Relaxed structures from a DFT study of an O vacancy near the interface of HfO2/SiO2 on Si(001)

They can include metastable forms and reference structures, such as a clean host or a free molecule. Learned potentials proposed many of the starting structures, and made any amorphous part.

A periodic cell (H4Hf33O129Si122, charge +1, net moment 1 μB), relaxed in HSE06:
288
Lattice="10.8885 0 0 0 10.8885 0 1.0762 -0.3654 37.9438" pbc="T T T"
Si 4.138 3.76 0.211
O 8.351 8.121 0.197
Si 1.635 1.789 0.308
Si 9.513 9.255 0.254
Si 2.059 7.043 0.366
Si 4.143 9.388 0.414
Si 7.197 7.035 0.538
Si 7.686 1.841 0.633
Si 9.291 3.655 0.663
Si 2.856 0.09 1.546
Si 0.302 8.147 1.534
Si 5.735 2.721 1.63
Si 3.134 5.429 1.64
Si 8.585 0.01 1.738
Si 0.22 2.794 1.847
Si 8.332 5.431 1.802
Si 5.666 8.249 1.791
Si 4.317 1.355 2.959
Si 9.835 6.814 2.993
Si 1.583 9.557 2.963
Si 6.969 4.097 3.129
Si 1.67 4.178 3.053
Si 4.394 6.786 3.105
Si 7.101 9.601 3.068
Si 9.891 1.309 3.18
Si 2.96 8.19 4.345
Si 5.68 0.034 4.386
Si 3.003 2.742 4.363
Si 8.417 2.71 4.402
Si 0.282 5.498 4.409
Si 8.465 8.179 4.372
Si 5.699 5.46 4.518
Si 0.332 10.842 4.49
Si 9.797 4.096 5.741
Si 4.336 9.532 5.74
Si 1.676 1.379 5.777
Si 7.04 1.381 5.76
Si 4.311 4.085 5.794
Si 7.114 6.835 5.785
Si 1.617 6.862 5.758
Si 9.794 9.513 5.787
Si 3.011 0.015 7.141
Si 8.412 0.008 7.094
Si 0.268 2.731 7.107
Si 5.697 2.738 7.125
Si 8.453 5.45 7.137
Si 2.957 5.481 7.109
Si 0.258 8.167 7.148
Si 5.712 8.186 7.116
Si 4.371 1.381 8.503
Si 9.767 1.369 8.456
Si 1.609 4.122 8.466
Si 7.056 4.091 8.48
Si 4.341 6.812 8.472
Si 9.795 6.811 8.515
Si 1.623 9.534 8.481
Si 7.076 9.55 8.478
Si 5.743 0.024 9.847
Si 11.103 -0.018 9.806
Si 8.396 2.711 9.833
Si 3.002 2.787 9.807
Si 5.696 5.449 9.838
Si 2.998 8.183 9.838
Si 11.145 5.445 9.862
Si 8.412 8.18 9.852
Si 1.606 1.386 11.047
Si 4.36 4.107 11.247
Si 9.728 4.091 11.174
Si 1.629 6.823 11.195
Si 7.03 6.822 11.198
Si 4.399 9.54 11.178
Si 9.749 9.539 11.242
Si 7.072 1.36 11.265
Si 3.009 0.091 12.377
Si 11.1 2.657 12.406
Si 8.379 5.468 12.549
Si 5.716 2.729 12.632
Si 3.007 5.517 12.58
Si 5.72 8.183 12.61
Si 11.148 8.173 12.553
Si 8.369 -0.041 12.671
Si 1.565 4.045 13.681
Si 1.708 9.609 13.714
Si 4.316 1.317 13.91
Si 9.82 1.327 13.9
Si 9.766 6.82 13.911
Si 7.049 4.127 13.997
Si 4.291 6.923 14.026
Si 7.038 9.481 14.13
Si 2.651 2.519 15.04
Si 10.966 5.179 15.043
Si 0.592 0.183 15.128
Si 8.755 2.969 15.159
Si 3.312 8.778 15.194
Si 5.13 10.4 15.209
Si 5.885 5.766 15.289
Si 8.27 7.848 15.443
O 1.6 1.386 15.569
O 9.872 4.082 15.64
O 7.091 6.767 15.739
H 0.86 5.797 16.135
O 3.049 3.336 16.386
O 8.192 2.2 16.488
O 11.23 10.248 16.527
H 5.409 -0.061 16.61
O 5.151 5.401 16.698
O 2.521 8.663 16.661
O 8.93 8.104 16.935
Si 1.31 9.367 17.503
Si 2.587 3.395 17.932
O 6.476 3.533 17.884
Si 7.87 2.719 17.983
O 10.052 5.931 17.98
O 1.072 3.998 18.074
Si 5.321 4.639 18.1
Si 9.81 7.52 18.176
O 11.247 8.259 18.198
O 9.221 3.494 18.474
O 2.662 1.915 18.552
O 3.83 4.215 18.604
Si 10.501 4.508 18.629
O 1.977 10.271 18.668
O 7.483 1.503 18.951
O 5.942 5.553 19.288
Si 2.057 0.771 19.495
O 9.039 7.756 19.617
O 11.437 1.268 19.868
O 6.655 10.086 19.967
Si 7.526 0.555 20.242
O 10.695 4.739 20.208
O 9.115 0.254 20.462
Si 6.349 5.181 20.808
O 2.914 0.608 20.851
Si 10.387 1.032 21.043
O 7.791 4.541 21.117
Si 9.182 7.986 21.216
Hf 5.976 8.8 21.274
O 5.244 4.16 21.447
O 6.328 6.654 21.508
O 7.051 1.221 21.628
O 10.322 8.957 21.639
O 3.225 5.77 21.685
Hf 9.693 4.47 21.813
O 10.02 2.414 21.892
O 4.138 8.24 21.924
O 7.82 8.544 22.018
O 9.298 6.577 22.073
O 2.808 3.165 22.18
Si 3.855 4.375 22.206
O 1.54 7.721 22.154
O 11.061 0.295 22.323
Si 2.994 7.196 22.386
O 5.415 10.253 22.569
Hf 3.095 1.053 22.759
Hf 0.682 9.248 23.129
O 11.243 4.811 23.16
Hf 7.541 6.626 23.313
O 2.58 9.977 23.288
Hf 6.549 0.861 23.509
O 4.854 1.937 23.564
O 1.561 1.835 23.743
Hf 10.41 1.563 23.93
O 3.811 4.597 23.866
O 6.435 5.009 23.857
O 8.376 1.997 24.009
O 8.819 4.87 23.952
O 3.315 7.205 24.062
O 5.852 7.599 24.066
Hf 4.43 9.193 24.115
Hf 1.808 3.842 24.188
Hf 10.385 6.044 24.726
O 11.428 7.838 24.663
O 10.599 10.629 24.722
O 8.677 7.438 24.786
O 6.191 10.165 24.89
Hf 7.472 3.615 25.029
Hf 5.005 5.923 25.011
O 3.689 0.347 25.085
O 10.964 3.064 25.27
O 6.537 1.688 25.529
O 1.329 5.492 25.47
Hf 4.498 2.205 25.7
O 2.674 3.023 25.916
O 5.551 4.017 25.967
Hf 2.127 7.319 26.008
O 3.675 8.78 26.018
O 6.64 6.293 26.371
O 3.716 6.017 26.538
O 8.575 9.759 26.524
O 9.728 5.996 26.605
Hf 6.807 -0.23 26.742
Hf 8.26 7.58 26.782
Hf 10.498 10.431 26.762
O 1.415 0.776 26.863
O 7.933 3.766 26.94
O 1.249 9.123 26.865
Hf 2.993 10.483 26.894
O 9.883 1.45 27.066
Hf 0.905 2.719 27.166
O 4.634 0.943 27.372
O 6.437 8.872 27.591
Hf 6.456 4.937 27.921
O 9.944 7.926 28.016
O 1.901 6.896 28.074
O 7.204 1.138 28.202
O 10.342 3.913 28.208
Hf 8.819 2.505 28.372
O 2.196 3.787 28.358
O 4.857 3.715 28.528
Hf 3.339 5.467 28.519
O 7.986 6.172 28.572
Hf 9.918 5.864 28.736
O 5.156 6.436 28.891
O 2.76 9.711 28.854
O 10.596 10.314 28.853
Hf 11.703 8.505 28.952
Hf 5.527 1.867 29.217
O 0.895 1.883 29.359
O 7.234 3.448 29.441
Hf 5.681 8.395 29.408
O 5.306 10.524 29.703
O 3.667 1.535 29.959
O 11.021 6.955 30.118
O 9.236 1.873 30.272
Hf 2.298 2.987 30.252
O 2.816 5.083 30.42
O 7.303 8.306 30.386
Hf 10.87 0.489 30.518
Hf 3.479 10.378 30.55
O 9.488 4.65 30.753
O 0.969 9.369 30.854
O 4.336 8.533 30.958
O 5.824 2.419 31.316
Hf 7.875 3.225 31.388
O 1.896 0.886 31.63
O 0.98 3.666 31.758
Si 7.667 8.407 31.949
Si 10.508 4.526 31.984
O 6.984 4.883 32.144
Hf 11.12 7.885 32.107
O 9.886 -0.023 32.181
O 3.533 3.424 32.171
O 9.125 7.834 32.168
O 2.33 7.215 32.276
Hf 2.471 5.191 32.5
O 7.436 9.926 32.457
O 7.869 1.662 32.647
Si 4.811 2.555 32.588
O 11.169 5.833 32.632
O 6.463 7.578 32.746
O 3.096 9.88 32.791
Si 8.475 0.205 32.884
O 4.155 1.148 33.044
O 4.648 5.973 32.982
Hf 3.953 7.994 32.993
Si 2.637 0.525 33.057
O 9.55 3.692 33.078
Si 6.291 5.955 33.097
O 5.565 3.164 33.931
O 11.133 8.683 33.929
O 1.757 0.932 34.316
O 8.609 0.068 34.531
O 2.343 5.162 34.459
O 7.041 5.858 34.556
Si 9.515 3.478 34.707
O 3.298 7.609 34.832
O 10.676 2.468 35.181
O 8.048 2.708 35.154
O 9.171 7.489 35.243
Si 6.247 2.799 35.325
O 9.371 4.899 35.389
Si 10.698 8.118 35.362
Si 1.389 2.019 35.486
Si 8.316 6.156 35.533
Si 2.351 6.431 35.461
Si 7.943 0.998 35.613
O 6.321 1.191 35.606
O 11.716 6.921 35.736
O 5.844 3.663 36.597
O 10.797 9.207 36.59
O 1.757 1.255 36.884
O 2.831 5.903 36.914
O 8.575 0.856 37.035
O 7.719 6.137 37.029
H 5.901 9.563 37.147
H 10.819 3.691 37.255
O 3.959 2.399 37.797
O 4.165 7.868 37.872

A periodic cell (H4Hf33O129Si122), relaxed in HSE06:
288
Lattice="10.8885 0 0 0 10.8885 0 1.0762 -0.3654 37.9438" pbc="T T T"
O 3.02 2.586 0.028
Si 4.184 3.704 0.228
O 8.497 8.064 0.205
Si 9.629 9.226 0.303
Si 1.915 1.461 0.441
Si 2.146 7.003 0.355
Si 9.416 3.509 0.529
Si 7.329 6.974 0.509
Si 4.301 9.284 0.462
Si 7.777 1.718 0.598
Si 5.857 2.672 1.597
Si 3.184 5.356 1.639
Si 0.421 8.103 1.562
Si 0.333 2.619 1.738
Si 8.483 5.312 1.708
Si 3.098 10.816 1.742
Si 5.808 8.133 1.823
Si 8.668 10.831 1.789
Si 4.508 1.308 3.021
Si 1.73 4.05 3.002
Si 9.936 6.72 2.963
Si 1.702 9.449 3.046
Si 7.105 4.029 3.089
Si 4.48 6.69 3.104
Si 7.203 9.512 3.104
Si 9.999 1.246 3.185
Si 5.817 -0.038 4.439
Si 8.523 2.645 4.401
Si 3.1 2.67 4.355
Si 0.373 5.391 4.383
Si 3.072 8.081 4.392
Si 8.575 8.081 4.373
Si 5.811 5.372 4.494
Si 0.431 10.777 4.509
Si 9.888 4.026 5.749
Si 1.778 1.313 5.785
Si 7.168 1.315 5.788
Si 4.412 4.011 5.785
Si 1.708 6.747 5.762
Si 7.203 6.755 5.783
Si 9.894 9.431 5.79
Si 4.436 9.461 5.762
Si 0.362 2.662 7.114
Si 5.788 2.664 7.127
Si 3.058 5.395 7.118
Si 8.538 5.377 7.143
Si 0.354 8.079 7.145
Si 5.81 8.111 7.126
Si 8.522 10.818 7.112
Si 3.102 -0.056 7.153
Si 4.457 1.315 8.51
Si 9.865 1.3 8.47
Si 1.7 4.049 8.477
Si 7.136 4.022 8.485
Si 4.427 6.744 8.48
Si 9.876 6.744 8.519
Si 1.706 9.46 8.483
Si 7.165 9.483 8.487
Si 0.303 -0.09 9.818
Si 8.476 2.642 9.836
Si 3.084 2.716 9.822
Si 5.776 5.38 9.847
Si 3.079 8.117 9.844
Si 5.825 -0.041 9.852
Si 0.338 5.378 9.864
Si 8.496 8.113 9.861
Si 1.684 1.319 11.063
Si 9.8 4.03 11.176
Si 1.702 6.761 11.199
Si 7.104 6.761 11.205
Si 4.471 9.485 11.182
Si 7.145 1.3 11.272
Si 4.435 4.045 11.258
Si 9.826 9.476 11.252
Si 3.085 0.032 12.397
Si 11.165 2.595 12.411
Si 5.787 2.668 12.643
Si 8.449 5.408 12.556
Si 3.075 5.458 12.587
Si 5.784 8.126 12.609
Si 11.22 8.107 12.563
Si 8.438 -0.101 12.677
Si 1.622 3.992 13.684
Si 1.769 9.553 13.725
Si 4.381 1.27 13.933
Si 9.873 1.278 13.909
Si 9.827 6.766 13.922
Si 7.107 4.08 14.005
Si 4.345 6.882 14.029
Si 7.093 9.427 14.128
Si 0.643 0.13 15.127
Si 2.699 2.471 15.051
Si 11.024 5.124 15.053
Si 8.805 2.921 15.172
Si 3.365 8.735 15.22
Si 5.193 10.347 15.225
Si 5.933 5.725 15.289
Si 8.318 7.801 15.44
O 1.66 1.324 15.568
O 9.932 4.024 15.65
O 7.149 6.71 15.748
H 0.918 5.737 16.148
O 3.051 3.304 16.399
O 8.223 2.166 16.5
O 11.269 10.201 16.525
H 5.489 -0.125 16.625
O 5.159 5.383 16.683
O 2.572 8.638 16.689
O 8.969 8.092 16.927
Si 1.345 9.337 17.519
Si 2.587 3.375 17.946
O 6.491 3.532 17.854
Si 7.875 2.706 17.984
O 10.059 5.916 17.976
O 1.076 3.988 18.098
Si 5.327 4.626 18.091
Si 9.83 7.506 18.181
O 11.279 8.225 18.205
O 9.223 3.482 18.481
O 2.649 1.899 18.571
O 3.839 4.196 18.598
Si 10.501 4.499 18.645
O 1.982 10.257 18.687
O 7.454 1.504 18.952
O 5.934 5.545 19.276
Si 2.033 0.761 19.518
O 9.043 7.764 19.605
O 11.403 1.25 19.861
O 6.604 10.101 19.972
O 10.67 4.748 20.221
Si 7.484 0.562 20.25
O 9.074 0.266 20.465
Si 6.303 5.2 20.814
O 2.875 0.615 20.88
Si 10.348 1.046 21.043
O 7.741 4.555 21.127
Si 9.145 8.007 21.208
Hf 5.915 8.83 21.296
O 5.183 4.192 21.444
O 6.275 6.681 21.493
O 7.007 1.237 21.628
O 10.274 8.987 21.64
O 3.165 5.8 21.686
Hf 9.645 4.492 21.824
O 9.976 2.435 21.878
O 4.068 8.27 21.886
O 7.778 8.564 21.997
O 9.25 6.598 22.059
O 2.752 3.191 22.18
Si 3.794 4.405 22.209
O 1.476 7.745 22.166
O 11.02 0.322 22.328
Si 2.937 7.231 22.384
O 5.348 10.292 22.576
Hf 3.039 1.083 22.792
Hf 11.511 9.277 23.143
O 11.187 4.845 23.162
Hf 7.491 6.664 23.306
O 2.521 9.998 23.3
Hf 6.489 0.903 23.516
O 4.799 1.983 23.562
O 1.498 1.873 23.751
O 6.376 5.055 23.844
Hf 10.347 1.596 23.933
O 3.748 4.633 23.866
O 8.762 4.91 23.944
O 8.315 2.043 23.997
O 5.796 7.653 24.035
O 3.267 7.249 24.058
Hf 4.367 9.241 24.134
Hf 1.748 3.879 24.201
O 10.518 -0.227 24.716
Hf 10.325 6.083 24.733
O 11.371 7.874 24.674
O 8.623 7.484 24.77
O 6.128 10.216 24.892
Hf 7.409 3.661 25.029
Hf 4.943 5.971 25.001
O 3.622 0.398 25.074
O 10.891 3.106 25.263
O 6.477 1.737 25.525
O 1.27 5.533 25.476
Hf 4.432 2.252 25.706
O 2.609 3.063 25.92
O 5.488 4.065 25.944
Hf 2.069 7.362 26.029
O 3.604 8.835 26.027
O 6.572 6.345 26.343
O 3.663 6.064 26.537
O 8.496 9.802 26.53
O 9.649 6.038 26.594
Hf 6.732 -0.172 26.751
O 1.331 0.825 26.833
Hf 8.196 7.626 26.773
Hf 10.419 10.483 26.772
O 7.86 3.821 26.937
O 1.18 9.171 26.869
Hf 2.904 10.532 26.917
O 9.789 1.501 27.066
Hf 0.813 2.765 27.174
O 4.569 0.988 27.362
O 6.328 8.926 27.562
Hf 6.379 4.992 27.904
O 9.876 7.965 28.007
O 1.864 6.964 28.088
O 7.122 1.204 28.199
O 10.258 3.967 28.189
O 2.094 3.858 28.347
Hf 8.739 2.562 28.396
O 4.769 3.772 28.479
Hf 3.278 5.51 28.538
O 7.896 6.249 28.544
Hf 9.826 5.908 28.751
O 10.502 10.359 28.833
O 5.106 6.479 28.888
O 2.649 9.837 28.881
Hf 11.617 8.554 28.963
Hf 5.441 1.942 29.211
O 11.661 1.924 29.32
O 7.124 3.502 29.433
Hf 5.644 8.441 29.396
O 5.269 10.601 29.698
O 3.558 1.605 29.901
O 10.946 6.982 30.111
Hf 2.17 3.025 30.229
O 9.127 1.954 30.291
O 7.323 8.464 30.292
O 2.78 5.092 30.429
Hf 10.755 0.523 30.525
Hf 3.476 10.463 30.569
O 9.36 4.763 30.662
O 4.243 8.572 30.876
O 11.666 9.394 30.853
O 5.691 2.536 31.332
Hf 7.731 3.282 31.419
O 1.687 0.901 31.659
O 11.701 3.74 31.676
Si 10.351 4.611 31.916
Si 7.576 8.513 31.884
O 9.74 0.013 32.139
O 6.926 5.007 32.137
Hf 11.013 7.931 32.125
O 3.292 3.345 32.156
O 2.226 7.182 32.223
O 9.011 7.905 32.199
O 7.302 10.002 32.436
Si 4.587 2.478 32.545
Hf 2.303 5.17 32.501
O 6.284 7.672 32.512
O 4.044 0.939 32.602
O 11.037 5.875 32.626
O 7.752 1.715 32.681
O 2.887 9.782 32.698
Si 8.361 0.25 32.913
Hf 3.857 7.966 32.919
Si 2.511 0.432 33.007
O 9.365 3.777 32.953
O 4.587 5.988 32.997
Si 6.226 6.097 33.062
O 11.143 8.752 33.942
O 4.966 2.851 34.068
O 1.991 0.82 34.443
O 8.589 0.011 34.513
O 7.223 3.812 34.517
Si 8.824 3.78 34.518
O 2.275 5.184 34.452
O 6.966 6.368 34.502
O 3.233 7.641 34.787
Si 6.067 2.958 35.242
O 9.284 5.163 35.163
O 9.232 2.444 35.295
O 9.158 7.734 35.328
Si 2.318 6.458 35.444
Si 10.724 8.201 35.389
Si 8.262 6.407 35.479
Si 8.297 1.128 35.614
O 6.715 1.528 35.611
O 11.685 6.95 35.735
Si 1.207 0.899 35.924
O 5.62 3.709 36.601
O 10.946 9.252 36.65
O 2.839 5.939 36.889
O 2.429 0.505 36.957
O 7.744 6.224 37.002
O 8.634 0.615 37.082
H 10.891 3.537 37.099
H 6.027 9.526 37.214
O 4.294 7.801 37.897

A periodic cell (H4Hf33O129Si122, charge +2), relaxed in HSE06:
288
Lattice="10.8885 0 0 0 10.8885 0 1.0762 -0.3654 37.9438" pbc="T T T"
Si 4.134 3.779 0.223
O 8.358 8.144 0.155
Si 9.527 9.268 0.248
Si 1.674 1.811 0.408
Si 2.058 7.046 0.361
Si 4.145 9.385 0.401
Si 7.207 7.061 0.534
Si 7.687 1.857 0.649
Si 9.288 3.674 0.681
Si 0.306 8.154 1.531
Si 2.879 0.076 1.575
Si 5.731 2.734 1.633
Si 3.135 5.446 1.648
Si 8.59 0.019 1.739
Si 8.332 5.457 1.807
Si 5.671 8.262 1.789
Si 0.21 2.822 1.881
Si 4.328 1.37 2.975
Si 9.839 6.829 2.999
Si 1.578 9.558 2.974
Si 6.972 4.112 3.129
Si 1.681 4.197 3.071
Si 4.403 6.798 3.108
Si 7.105 9.611 3.071
Si 9.89 1.312 3.193
Si 5.689 0.042 4.396
Si 8.417 2.722 4.406
Si 3.007 2.752 4.376
Si 0.284 5.513 4.419
Si 2.966 8.198 4.351
Si 8.467 8.19 4.377
Si 0.335 -0.039 4.501
Si 5.703 5.471 4.523
Si 9.799 4.106 5.746
Si 4.34 9.541 5.746
Si 1.679 1.387 5.785
Si 7.044 1.394 5.767
Si 4.316 4.096 5.802
Si 7.118 6.844 5.79
Si 1.623 6.873 5.766
Si 9.796 9.521 5.795
Si 3.016 0.023 7.147
Si 8.415 0.019 7.1
Si 0.27 2.74 7.112
Si 5.701 2.748 7.132
Si 2.961 5.49 7.115
Si 8.456 5.459 7.142
Si 5.716 8.194 7.121
Si 0.261 8.176 7.154
Si 4.375 1.389 8.507
Si 9.77 1.378 8.461
Si 1.612 4.13 8.469
Si 7.06 4.1 8.485
Si 4.345 6.82 8.477
Si 9.798 6.819 8.519
Si 1.626 9.543 8.486
Si 7.079 9.559 8.481
Si 11.105 -0.01 9.81
Si 8.399 2.719 9.837
Si 3.005 2.795 9.81
Si 5.699 5.457 9.842
Si 3.001 8.191 9.842
Si 5.746 0.032 9.85
Si 11.148 5.452 9.865
Si 8.415 8.188 9.854
Si 1.609 1.393 11.049
Si 4.363 4.114 11.249
Si 9.731 4.099 11.176
Si 1.631 6.83 11.197
Si 7.034 6.831 11.2
Si 4.402 9.547 11.18
Si 9.751 9.546 11.244
Si 7.074 1.367 11.267
Si 3.013 0.098 12.377
Si 11.102 2.663 12.406
Si 8.383 5.476 12.549
Si 5.718 2.735 12.632
Si 3.009 5.523 12.581
Si 5.723 8.189 12.611
Si 11.15 8.179 12.554
Si 8.37 -0.035 12.673
Si 1.567 4.05 13.68
Si 1.711 9.615 13.712
Si 4.319 1.321 13.911
Si 9.823 1.332 13.899
Si 9.769 6.827 13.913
Si 7.052 4.134 13.993
Si 4.293 6.927 14.024
Si 7.039 9.488 14.132
Si 2.652 2.522 15.036
Si 10.969 5.184 15.043
Si 0.594 0.187 15.126
Si 8.758 2.976 15.155
Si 3.314 8.781 15.192
Si 5.13 10.405 15.211
Si 5.888 5.77 15.286
Si 8.27 7.854 15.442
O 1.601 1.391 15.568
O 9.875 4.087 15.64
O 7.091 6.772 15.736
H 0.864 5.802 16.134
O 3.052 3.343 16.38
O 8.188 2.205 16.48
O 11.23 10.247 16.522
H 5.409 -0.056 16.612
O 5.154 5.398 16.692
O 2.519 8.658 16.655
O 8.927 8.108 16.936
Si 1.308 9.364 17.495
Si 2.585 3.397 17.924
O 6.467 3.523 17.89
Si 7.866 2.716 17.976
O 10.049 5.931 17.972
O 1.067 3.995 18.066
Si 5.317 4.635 18.093
Si 9.809 7.519 18.17
O 11.245 8.258 18.196
O 2.662 1.917 18.541
O 9.214 3.495 18.472
O 3.825 4.219 18.601
Si 10.498 4.507 18.615
O 1.978 10.268 18.66
O 7.491 1.494 18.942
O 5.939 5.549 19.283
Si 2.055 0.771 19.478
O 9.04 7.746 19.616
O 11.436 1.267 19.854
O 6.658 10.078 19.958
Si 7.527 0.548 20.23
O 10.693 4.738 20.197
O 9.114 0.244 20.462
O 2.912 0.607 20.837
Si 6.34 5.17 20.8
Si 10.389 1.026 21.029
O 7.783 4.539 21.123
Si 9.178 7.976 21.213
Hf 5.973 8.787 21.252
O 5.238 4.146 21.441
O 6.311 6.641 21.509
O 7.048 1.215 21.617
O 10.308 8.955 21.646
O 3.22 5.76 21.682
Hf 9.69 4.464 21.795
O 10.017 2.406 21.884
O 4.138 8.232 21.936
O 7.809 8.525 22.009
O 9.299 6.569 22.076
O 1.537 7.717 22.145
O 2.794 3.161 22.173
Si 3.849 4.364 22.198
O 11.074 0.293 22.31
Si 2.988 7.186 22.38
O 5.425 10.233 22.557
Hf 3.08 1.049 22.741
Hf 0.681 9.244 23.117
O 11.235 4.805 23.153
Hf 7.53 6.608 23.299
O 2.581 9.974 23.282
Hf 6.542 0.851 23.491
O 4.843 1.922 23.551
O 1.556 1.833 23.744
Hf 10.404 1.56 23.909
O 3.808 4.58 23.862
O 8.811 4.858 23.95
O 6.425 4.992 23.86
O 8.369 1.988 24.004
O 3.304 7.188 24.058
O 5.846 7.58 24.071
Hf 4.43 9.175 24.095
Hf 1.802 3.838 24.176
Hf 10.377 6.038 24.709
O 11.421 7.832 24.653
O 10.594 10.627 24.712
O 8.665 7.426 24.778
O 6.178 10.155 24.884
Hf 7.468 3.604 25.021
Hf 4.996 5.911 25.007
O 3.677 0.347 25.085
O 10.953 3.058 25.263
O 6.525 1.679 25.521
O 1.318 5.485 25.463
Hf 4.488 2.2 25.681
O 2.664 3.022 25.914
O 5.544 4.009 25.979
Hf 2.116 7.314 25.992
O 3.664 8.773 26.004
O 6.629 6.286 26.375
O 3.707 6.011 26.539
O 8.57 9.751 26.511
O 9.718 5.986 26.596
Hf 6.803 -0.24 26.725
Hf 10.492 10.425 26.742
Hf 8.25 7.57 26.765
O 1.405 0.772 26.869
O 7.923 3.756 26.94
O 1.237 9.117 26.855
Hf 2.987 10.48 26.872
O 9.877 1.443 27.062
Hf 0.897 2.716 27.145
O 4.616 0.949 27.373
O 6.441 8.861 27.588
Hf 6.442 4.927 27.913
O 9.935 7.916 28.008
O 1.877 6.883 28.067
O 7.19 1.126 28.196
O 10.333 3.9 28.211
Hf 8.806 2.495 28.353
O 2.184 3.783 28.359
O 4.84 3.708 28.545
Hf 3.325 5.467 28.509
O 7.981 6.151 28.575
Hf 9.913 5.86 28.713
O 2.753 9.683 28.832
O 10.582 10.304 28.849
O 5.146 6.429 28.893
Hf 11.692 8.498 28.936
Hf 5.511 1.853 29.2
O 0.899 1.873 29.381
O 7.217 3.429 29.44
Hf 5.69 8.381 29.4
O 5.288 10.497 29.684
O 3.662 1.512 29.978
O 11.007 6.957 30.12
Hf 2.307 2.985 30.242
O 9.219 1.851 30.264
O 2.803 5.085 30.424
O 7.309 8.316 30.395
Hf 10.853 0.487 30.499
Hf 3.463 10.344 30.517
O 9.486 4.62 30.771
O 0.988 9.368 30.848
O 4.336 8.518 30.961
O 5.821 2.388 31.331
Hf 7.87 3.21 31.366
O 1.901 0.878 31.656
O 0.994 3.652 31.768
Si 10.522 4.515 31.985
Si 7.679 8.412 31.954
O 6.999 4.871 32.145
Hf 11.132 7.879 32.09
O 9.916 0.002 32.211
O 3.545 3.427 32.169
O 9.138 7.844 32.179
O 2.34 7.209 32.283
Hf 2.477 5.187 32.493
O 7.457 9.929 32.479
Si 4.819 2.564 32.6
O 11.178 5.827 32.629
O 7.881 1.672 32.665
O 6.475 7.574 32.75
O 3.133 9.878 32.822
Si 8.492 0.215 32.889
Si 2.671 0.514 33.038
O 4.666 5.96 32.987
Hf 3.977 7.974 32.989
O 4.14 1.194 33.149
O 9.591 3.676 33.108
Si 6.31 5.947 33.093
O 5.58 3.185 33.937
O 11.159 8.7 33.923
O 1.747 0.929 34.314
O 8.64 0.097 34.546
O 2.33 5.106 34.472
O 7.075 5.849 34.549
Si 9.479 3.512 34.714
O 3.306 7.567 34.823
O 10.685 2.483 35.216
O 8.055 2.723 35.17
O 9.19 7.503 35.238
Si 6.241 2.816 35.336
Si 10.722 8.123 35.35
O 9.396 4.913 35.42
Si 1.067 1.596 35.544
Si 8.329 6.179 35.538
Si 2.355 6.397 35.455
Si 7.937 1.003 35.626
O 6.323 1.206 35.62
O 11.725 6.916 35.727
O 5.836 3.678 36.603
O 10.835 9.237 36.572
O 1.734 1.318 36.91
O 2.828 5.886 36.917
O 8.621 0.887 37.027
O 7.721 6.159 37.026
H 5.89 9.574 37.133
H 10.823 3.689 37.267
O 3.946 2.414 37.786
O 4.16 7.872 37.855
